Relaxed crystal structures

Hf5Ge3 (P63/mcm), relaxed in PBEsol:
{"group": "P6_3/mcm", "cell": {"a": 7.908, "c": 5.488}, "sites": [["Hf", "4d", "1/3", "2/3", 0], ["Hf", "6g", 0.2515, 0, 0.25], ["Ge", "6g", 0.6098, 0, 0.25]]}

Hf3CoGe3 (C2/m), relaxed in r2SCAN:
{"group": "C2/m", "cell": {"a": 9.81, "b": 3.862, "c": 13.246, "beta": 109.9}, "sites": [["Hf", "4i", 0.0157, 0, 0.3807], ["Hf", "4i", 0.1035, 0, 0.922], ["Hf", "4i", 0.2379, 0, 0.2345], ["Co", "4i", 0.2623, 0, 0.6184], ["Ge", "4i", 0.3512, 0, 0.4635], ["Ge", "4i", 0.3763, 0, 0.924], ["Ge", "4i", 0.4835, 0, 0.7637]]}
